Relaxed surfaces of Pt3V2 (Immm)

Miller indices refer to the conventional cell with roughly a = 2.7 Å, b = 3.8 Å, c = 13.8 Å. A slab's termination, or an adsorbate's site, needn't be the most stable one. Unless it was free, the lattice is the bulk crystal's, which may come from another functional.

A (110) slab (18 Pt and 12 V atoms), relaxed in r2SCAN:
30
Lattice="4.688 0 0 -2.344 6.9788 0 0 0 25.6687" pbc="T T F"
Pt 4.462 0 7.346
V 2.21 1.494 7.295
Pt -0.122 2.73 7.291
Pt 2.222 4.249 7.291
V -0.134 5.485 7.295
Pt 1.659 0 9.425
V 3.944 1.456 9.48
Pt 1.594 2.712 9.509
Pt -0.75 4.266 9.509
V 1.6 5.523 9.48
V 0.825 1.447 11.707
Pt 3.183 2.715 11.729
Pt 0.839 4.263 11.729
V -1.519 5.532 11.707
Pt 3.131 0 11.758
Pt 0.129 0 13.91
Pt 0.078 2.715 13.94
Pt 2.422 4.263 13.94
V 2.436 1.447 13.961
V 0.092 5.532 13.961
Pt 1.601 0 16.244
V 4.005 1.456 16.189
Pt 1.667 2.712 16.159
Pt -0.677 4.266 16.159
V 1.661 5.523 16.189
Pt 3.486 0 18.323
V 1.05 1.494 18.373
Pt 3.383 2.73 18.378
Pt 1.039 4.249 18.378
V -1.294 5.484 18.373

A (015) slab (30 Pt and 20 V atoms), relaxed in r2SCAN:
50
Lattice="5.4637 0 0 1.356 11.8132 0 0 0 23.6861" pbc="T T F"
Pt 2.723 1.583 7.234
Pt 5.454 1.583 7.234
Pt 1.366 4.009 7.368
Pt 4.098 4.009 7.368
V 2.729 6.354 7.415
V 5.461 6.354 7.415
Pt 1.359 8.654 7.384
Pt 4.091 8.654 7.384
V 2.726 11.129 7.479
V 5.458 11.129 7.479
V 2.735 3.274 9.505
V 5.467 3.274 9.505
Pt 1.376 1.011 9.634
Pt 4.108 1.011 9.634
Pt 1.363 5.617 9.605
Pt 4.095 5.617 9.605
V 2.727 8.082 9.585
V 5.459 8.082 9.585
Pt 1.361 10.368 9.605
Pt 4.093 10.368 9.605
Pt 1.367 7.275 11.741
Pt 4.098 7.275 11.741
V 2.737 0.199 11.786
V 5.469 0.199 11.786
Pt 1.368 2.585 11.843
Pt 4.1 2.585 11.843
V 2.73 4.97 11.9
V 5.462 4.97 11.9
Pt 2.725 9.708 11.946
Pt 5.457 9.708 11.946
Pt 1.36 4.158 14.052
Pt 4.092 4.158 14.052
Pt 2.731 6.615 14.081
Pt 5.462 6.615 14.081
V 1.365 8.901 14.101
V 4.097 8.901 14.101
Pt 2.729 11.366 14.081
Pt 5.46 11.366 14.081
V 2.732 1.895 14.181
V 5.464 1.895 14.181
V 1.366 5.853 16.207
V 4.098 5.853 16.207
Pt 1.37 1.161 16.318
Pt 4.101 1.161 16.318
Pt 2.733 8.329 16.302
Pt 5.465 8.329 16.302
V 1.362 10.628 16.271
V 4.094 10.628 16.271
Pt 2.745 3.587 16.452
Pt 5.477 3.587 16.452

A (112) slab (18 Pt and 12 V atoms), relaxed in r2SCAN:
30
Lattice="4.6926 0 0 -0.7536 7.3232 0 0 0 26.7839" pbc="T T F"
Pt 2.987 3.872 7.395
V 0.671 2.687 7.704
Pt 2.989 1.337 8.177
V 0.049 7.256 8.597
Pt 2.423 6.08 8.893
Pt 0.109 4.653 9.32
V 2.452 3.404 9.782
Pt 0.14 2.004 10.186
V 2.447 0.618 10.658
Pt -0.662 6.745 11.056
Pt 1.683 5.285 11.503
V 4.031 4.072 11.866
Pt 1.643 2.698 12.367
V 4.02 1.312 12.775
Pt 1.681 0.102 13.161
Pt 3.268 5.952 13.623
V 0.929 4.742 14.009
Pt 3.306 3.356 14.417
V 0.918 1.983 14.918
Pt 3.266 0.769 15.281
Pt 0.165 6.632 15.728
V 2.503 5.436 16.126
Pt 0.117 4.05 16.598
V 2.497 2.651 17.001
Pt 0.148 1.401 17.464
Pt 1.773 7.297 17.89
V -0.545 6.121 18.187
Pt 1.961 4.717 18.607
V 4.279 3.368 19.08
Pt 1.963 2.182 19.388

A (105) slab (36 Pt and 24 V atoms), relaxed in r2SCAN:
60
Lattice="7.6251 0 0 -1.8991 9.7646 0 0 0 24.4236" pbc="T T F"
Pt 0.009 0.101 7.359
Pt 3.821 0.101 7.359
Pt 1.898 2.131 7.382
Pt 5.711 2.131 7.382
V -0.018 3.998 7.382
V 3.794 3.998 7.382
Pt 1.922 5.933 7.39
Pt 5.734 5.933 7.39
V 0.004 7.998 7.392
V 3.816 7.998 7.392
V -0.008 2.015 9.197
V 3.805 2.015 9.197
Pt 1.9 7.91 9.225
Pt 5.712 7.91 9.225
Pt 1.889 4.015 9.282
Pt 5.701 4.015 9.282
V 0.003 6.031 9.282
V 3.815 6.031 9.282
Pt 1.9 0.171 9.359
Pt 5.713 0.171 9.359
V -0.004 0.129 11.21
V 3.808 0.129 11.21
Pt 1.92 2.127 11.235
Pt 5.732 2.127 11.235
Pt 1.904 5.983 11.175
Pt 5.717 5.983 11.175
V -0.004 4.128 11.279
V 3.808 4.128 11.279
Pt 0.002 8.024 11.297
Pt 3.815 8.024 11.297
Pt 1.9 4.073 13.126
Pt 5.712 4.073 13.126
V 1.906 7.969 13.144
V 5.719 7.969 13.144
Pt 1.881 0.206 13.189
Pt 5.694 0.206 13.189
V -0.007 2.203 13.214
V 3.805 2.203 13.214
Pt -0.002 6.114 13.248
Pt 3.81 6.114 13.248
Pt 1.901 2.161 15.065
Pt 5.714 2.161 15.065
V 1.899 6.066 15.142
V 5.712 6.066 15.142
Pt 0.013 8.082 15.141
Pt 3.826 8.082 15.141
V -0.004 0.317 15.227
V 3.809 0.317 15.227
Pt 0.002 4.187 15.199
Pt 3.815 4.187 15.199
Pt 1.903 0.202 17.042
Pt 5.715 0.202 17.042
V 1.898 4.099 17.031
V 5.711 4.099 17.031
Pt -0.02 6.164 17.033
Pt 3.793 6.164 17.033
V 1.92 8.099 17.042
V 5.733 8.099 17.042
Pt -0.02 2.231 17.065
Pt 3.792 2.231 17.065

A (001) slab (12 Pt and 8 V atoms), relaxed in r2SCAN:
20
Lattice="4.6926 0 0 -1.5072 4.4391 0 0 0 26.977" pbc="T T F"
Pt 0 0 7.291
Pt 1.593 2.22 7.291
V 2.346 0 8.567
V -0.754 2.22 8.567
Pt 0 0 10.011
Pt 1.593 2.22 10.011
V 2.346 0 11.458
V -0.754 2.22 11.458
Pt 0 0 12.727
Pt 1.593 2.22 12.727
Pt 2.346 0 14.25
Pt -0.754 2.22 14.25
V 0 0 15.519
V 1.593 2.22 15.519
Pt 2.346 0 16.966
Pt -0.754 2.22 16.966
V 0 0 18.41
V 1.593 2.22 18.41
Pt 2.346 0 19.686
Pt -0.754 2.22 19.686

A (114) slab (36 Pt and 24 V atoms, net moment 0.6 μB), relaxed in r2SCAN:
60
Lattice="8.3154 0 0 0.9418 9.3285 0 0 0 25.8046" pbc="T T F"
Pt 8.245 0.172 7.464
Pt 5.154 3.561 7.813
Pt 5.686 8.249 7.803
V 1.471 2.21 8.153
V 1.954 6.934 8.163
V 6.036 1.116 8.371
V 6.454 5.7 8.46
Pt 2.724 4.442 8.722
Pt 3.288 9.088 8.735
Pt 7.937 7.811 9.139
Pt 7.464 3.336 9.166
Pt 3.771 1.945 9.513
Pt 4.254 6.601 9.494
V 0.113 0.762 9.922
V 0.576 5.411 9.932
V 5.558 8.847 10.229
V 5.095 4.174 10.255
Pt 1.395 2.988 10.616
Pt 1.88 7.645 10.641
Pt 6.1 1.681 10.988
Pt 6.554 6.416 11.036
Pt 2.93 5.179 11.441
Pt 2.46 0.515 11.452
V 7.529 3.94 11.808
V 8.017 8.6 11.81
V 3.783 2.727 12.116
V 4.241 7.398 12.132
Pt 8.375 1.513 12.489
Pt 8.844 6.172 12.495
Pt 4.746 0.279 12.902
Pt 5.216 4.943 12.902
Pt 1.589 3.715 13.31
Pt 2.058 8.373 13.316
V 6.192 2.488 13.672
V 6.65 7.16 13.688
V 2.416 1.286 13.994
V 2.904 5.947 13.996
Pt 7.032 0.043 14.352
Pt 7.503 4.707 14.363
Pt 3.879 3.471 14.769
Pt 4.333 8.206 14.817
Pt 0.238 2.242 15.163
Pt 0.723 6.898 15.189
V 5.338 5.712 15.55
V 4.875 1.04 15.575
V 1.542 4.476 15.872
V 2.004 9.125 15.882
Pt 6.179 3.286 16.311
Pt 6.662 7.942 16.291
Pt 2.969 6.55 16.639
Pt 2.496 2.076 16.666
Pt 7.145 0.798 17.069
Pt 7.709 5.445 17.082
V 3.979 4.186 17.345
V 4.397 8.771 17.433
V 8.479 2.953 17.642
V 8.962 7.677 17.651
Pt 4.747 1.637 18.002
Pt 5.278 6.326 17.991
Pt 1.247 0.386 18.341

A (017) slab (36 Pt and 24 V atoms), relaxed in r2SCAN:
60
Lattice="5.4637 0 0 -1.3799 15.0587 0 0 0 24.6796" pbc="T T F"
Pt -0.001 4.788 7.636
Pt 2.731 4.788 7.636
V 1.363 7.124 7.832
V 4.095 7.124 7.832
Pt -0.008 9.449 7.984
Pt 2.724 9.449 7.984
V 1.351 12.105 8.232
V 4.083 12.105 8.232
Pt -0.013 14.453 8.198
Pt 2.719 14.453 8.198
Pt 0.001 1.872 8.488
Pt 2.733 1.872 8.488
V 1.364 3.859 9.705
V 4.096 3.859 9.705
Pt -0.004 6.231 9.939
Pt 2.727 6.231 9.939
V 1.362 8.769 10.131
V 4.093 8.769 10.131
Pt -0.005 11.106 10.257
Pt 2.727 11.106 10.257
V 1.373 0.858 10.492
V 4.105 0.858 10.492
Pt 1.367 13.61 10.508
Pt 4.099 13.61 10.508
Pt 0.006 2.749 11.849
Pt 2.738 2.749 11.849
V 1.365 5.243 12.105
V 4.097 5.243 12.105
Pt 0.002 7.696 12.19
Pt 2.734 7.696 12.19
Pt 1.362 10.164 12.49
Pt 4.094 10.164 12.49
V -0.001 12.617 12.574
V 2.73 12.617 12.574
Pt 0.006 0.053 12.83
Pt 2.738 0.053 12.83
V 1.37 1.944 14.188
V 4.102 1.944 14.188
Pt -0.004 4.25 14.171
Pt 2.728 4.25 14.171
Pt 1.369 6.754 14.422
Pt 4.101 6.754 14.422
V 0.002 9.091 14.549
V 2.734 9.091 14.549
Pt 1.368 11.63 14.741
Pt 4.1 11.63 14.741
V 0 14.001 14.974
V 2.732 14.001 14.974
Pt 0.011 0.93 16.192
Pt 2.743 0.93 16.192
V 0.013 5.756 16.447
V 2.745 5.756 16.447
Pt 1.377 3.407 16.481
Pt 4.109 3.407 16.481
Pt 1.372 8.411 16.695
Pt 4.104 8.411 16.695
V 0.001 10.737 16.848
V 2.733 10.737 16.848
Pt 1.365 13.073 17.043
Pt 4.097 13.073 17.043

A (123) slab (42 Pt and 28 V atoms), relaxed in r2SCAN:
70
Lattice="9.9071 0 0 0.9957 9.8976 0 0 0 24.6874" pbc="T T F"
Pt 1.787 1.753 7.373
Pt 7.239 6.701 7.373
V 9.228 2.46 7.721
V 4.772 7.409 7.721
Pt 6.388 3.049 8.122
Pt 1.933 7.997 8.122
V 3.819 3.463 8.24
V 9.271 8.411 8.24
Pt 1.324 4.197 8.534
Pt 6.775 9.146 8.534
Pt 8.547 4.72 8.691
Pt 4.091 9.669 8.691
V 0.534 0.418 9.135
V 5.985 5.366 9.135
Pt 7.747 0.937 9.306
Pt 3.291 5.886 9.306
V 5.05 1.445 9.64
V 10.502 6.393 9.64
Pt 2.484 2.159 10.028
Pt 7.935 7.108 10.028
Pt 9.623 2.693 10.256
Pt 5.168 7.641 10.256
V 7.085 3.354 10.574
V 2.63 8.303 10.574
Pt 4.381 3.912 10.876
Pt 9.832 8.861 10.876
V 1.723 4.486 11.136
V 7.174 9.435 11.136
Pt 3.597 0.18 11.483
Pt 9.048 5.128 11.483
Pt 0.842 0.683 11.74
Pt 6.293 5.632 11.74
V 8.198 1.351 12.04
V 3.742 6.3 12.04
Pt 5.509 1.906 12.344
Pt 1.053 6.854 12.344
V 2.82 2.46 12.647
V 8.271 7.409 12.647
Pt 10.176 3.128 12.948
Pt 5.72 8.077 12.948
Pt 7.421 3.632 13.204
Pt 2.965 8.58 13.204
V 4.839 4.274 13.552
V 10.29 9.223 13.552
Pt 2.181 4.848 13.811
Pt 7.633 9.796 13.811
V 3.932 0.457 14.114
V 9.384 5.406 14.114
Pt 1.394 1.118 14.432
Pt 6.846 6.067 14.432
Pt 8.534 1.652 14.66
Pt 4.078 6.6 14.66
V 5.968 2.366 15.047
V 1.512 7.315 15.047
Pt 3.271 2.874 15.382
Pt 8.722 7.823 15.382
V 0.577 3.393 15.552
V 6.028 8.342 15.552
Pt 7.922 4.04 15.996
Pt 3.467 8.989 15.996
Pt 5.238 4.562 16.153
Pt 10.689 9.511 16.153
V 7.198 0.349 16.448
V 2.743 5.297 16.448
Pt 4.629 0.763 16.565
Pt 10.081 5.711 16.565
V 1.79 1.351 16.966
V 7.242 6.3 16.966
Pt 9.23 2.058 17.314
Pt 4.775 7.007 17.314

A (013) slab (24 Pt and 16 V atoms), relaxed in r2SCAN with the first 16 atoms held:
40
Lattice="5.4637 0 0 -1.3719 9.0227 0 0 0 25.6841" pbc="T T F"
Pt 1.372 1.773 10.783
Pt 4.104 1.773 10.783
V 1.368 8.464 11.337
V 4.1 8.464 11.337
Pt 0.004 6.276 12.008
Pt 2.736 6.276 12.008
Pt 1.372 3.876 12.506
Pt 4.104 3.876 12.506
V 0.008 1.688 13.178
V 2.74 1.688 13.178
Pt 0.004 8.379 13.732
Pt 2.736 8.379 13.732
V 1.372 6.048 14.286
V 4.104 6.048 14.286
Pt 0.008 3.86 14.957
Pt 2.74 3.86 14.957
V 0.011 6.481 7.412
V 2.743 6.481 7.412
Pt 1.369 4.101 7.92
Pt 4.101 4.101 7.92
V 0.013 1.906 8.489
V 2.744 1.906 8.489
Pt -0.002 8.709 8.873
Pt 2.73 8.709 8.873
Pt 1.367 6.347 9.617
Pt 4.098 6.347 9.617
V 0.001 4.103 10.204
V 2.732 4.103 10.204
Pt 1.371 1.453 15.457
Pt 4.103 1.453 15.457
V 1.373 8.287 16.111
V 4.105 8.287 16.111
Pt 0.001 5.954 16.659
Pt 2.733 5.954 16.659
V 1.375 3.608 17.171
V 4.107 3.608 17.171
Pt 0.014 1.499 17.934
Pt 2.746 1.499 17.934
Pt 0.01 8.134 18.248
Pt 2.742 8.134 18.248

A (121) slab (42 Pt and 28 V atoms), relaxed in r2SCAN:
70
Lattice="7.3619 0 0 3.3644 12.7042 0 0 0 25.4404" pbc="T T F"
Pt 3.714 10.751 7.568
Pt 8.375 5.073 7.673
Pt 6.433 11.422 7.672
V 3.614 5.925 7.984
V 9.021 12.208 7.981
V 1.176 0.373 8.301
V 6.526 6.735 8.302
Pt 9.135 7.565 8.542
Pt 3.775 1.204 8.563
Pt 4.353 8.373 8.878
Pt 6.329 2.057 8.955
Pt 1.602 2.793 9.033
Pt 6.986 9.152 9.066
V 4.244 3.563 9.479
V 9.566 9.919 9.457
V 7.042 4.469 9.78
V 5.052 10.846 9.793
Pt 2.313 5.295 10.1
Pt 7.676 11.66 10.129
Pt 4.933 6.066 10.274
Pt 10.273 12.467 10.379
Pt 2.094 0.614 10.718
Pt 7.469 6.961 10.7
V 4.78 1.435 10.994
V 2.803 7.791 10.978
V 7.526 2.312 11.287
V 5.514 8.649 11.281
Pt 2.812 3.129 11.643
Pt 8.179 9.485 11.654
Pt 5.366 3.979 11.984
Pt 3.377 10.312 11.965
Pt 7.963 4.764 12.24
Pt 5.96 11.112 12.26
V 3.272 5.609 12.535
V 8.639 11.946 12.575
V 0.651 0.1 12.905
V 6.009 6.467 12.865
Pt 3.321 0.945 13.2
Pt 8.689 7.301 13.18
Pt 5.918 1.729 13.455
Pt 3.91 8.101 13.474
Pt 1.11 2.579 13.797
Pt 6.469 8.928 13.786
V 3.759 3.396 14.153
V 9.135 9.763 14.159
V 6.504 4.274 14.446
V 4.483 10.622 14.462
Pt 1.828 5.095 14.722
Pt 7.18 11.452 14.74
Pt 4.376 5.946 15.061
Pt 9.715 12.346 15.166
Pt 1.609 0.414 15.339
Pt 6.973 6.752 15.311
V 2.235 7.567 15.647
V 4.243 1.24 15.66
V 7.04 2.145 15.961
V 5.082 8.494 15.983
Pt 2.32 2.916 16.407
Pt 7.662 9.261 16.374
Pt 4.956 3.652 16.486
Pt 2.934 10.04 16.562
Pt 7.51 4.504 16.876
Pt 5.514 10.847 16.898
V 2.746 5.335 17.14
V 8.122 11.678 17.138
V 5.628 6.205 17.459
V 3.673 12.488 17.456
Pt 2.909 0.636 17.767
Pt 8.216 6.991 17.768
Pt 3.573 7.661 17.871
